Relaxed crystal structures

Bi2ScS4Br (C2/m), relaxed in vdW-DF-cx:
{"group": "C2/m", "cell": {"a": 12.395, "b": 3.853, "c": 8.55, "beta": 114.73}, "sites": [["Bi", "4i", 0.2131, 0, 0.7316], ["Sc", "2a", 0, 0, 0], ["S", "4i", 0.1544, 0, 0.3159], ["S", "4i", 0.381, 0, 0.0595], ["Br", "2d", 0, 0.5, 0.5]]}

Bi2ScO4Br (P4/mmm), relaxed in vdW-DF-cx:
{"group": "P4/mmm", "cell": {"a": 3.779, "c": 9.048}, "sites": [["Sc", "1a", 0, 0, 0], ["Bi", "2h", 0.5, 0.5, 0.2679], ["O", "4i", 0, 0.5, 0.1399], ["Br", "1b", 0, 0, 0.5]]}

LuBi2O4Br (P4/mmm), relaxed in vdW-DF-cx:
{"group": "P4/mmm", "cell": {"a": 3.847, "c": 9.077}, "sites": [["Lu", "1a", 0, 0, 0], ["Bi", "2h", 0.5, 0.5, 0.2719], ["O", "4i", 0, 0.5, 0.1473], ["Br", "1b", 0, 0, 0.5]]}

LuBi2O4I (P4/mmm), relaxed in vdW-DF-cx:
{"group": "P4/mmm", "cell": {"a": 3.876, "c": 9.482}, "sites": [["Lu", "1a", 0, 0, 0], ["Bi", "2h", 0.5, 0.5, 0.2586], ["O", "4i", 0, 0.5, 0.1405], ["I", "1b", 0, 0, 0.5]]}

Bi2HfO4Se (P4/mmm), relaxed in vdW-DF-cx:
{"group": "P4/mmm", "cell": {"a": 3.728, "c": 8.766}, "sites": [["Hf", "1a", 0, 0, 0], ["Bi", "2h", 0.5, 0.5, 0.2927], ["O", "4i", 0, 0.5, 0.1402], ["Se", "1b", 0, 0, 0.5]]}

TlBi2O4Br (P4/mmm), relaxed in vdW-DF-cx:
{"group": "P4/mmm", "cell": {"a": 3.885, "c": 9.149}, "sites": [["Tl", "1a", 0, 0, 0], ["Bi", "2h", 0.5, 0.5, 0.2738], ["O", "4i", 0, 0.5, 0.1525], ["Br", "1b", 0, 0, 0.5]]}

TlBi2O4I (P4/mmm), relaxed in vdW-DF-cx:
{"group": "P4/mmm", "cell": {"a": 3.916, "c": 9.545}, "sites": [["Tl", "1a", 0, 0, 0], ["Bi", "2h", 0.5, 0.5, 0.2605], ["O", "4i", 0, 0.5, 0.1457], ["I", "1b", 0, 0, 0.5]]}
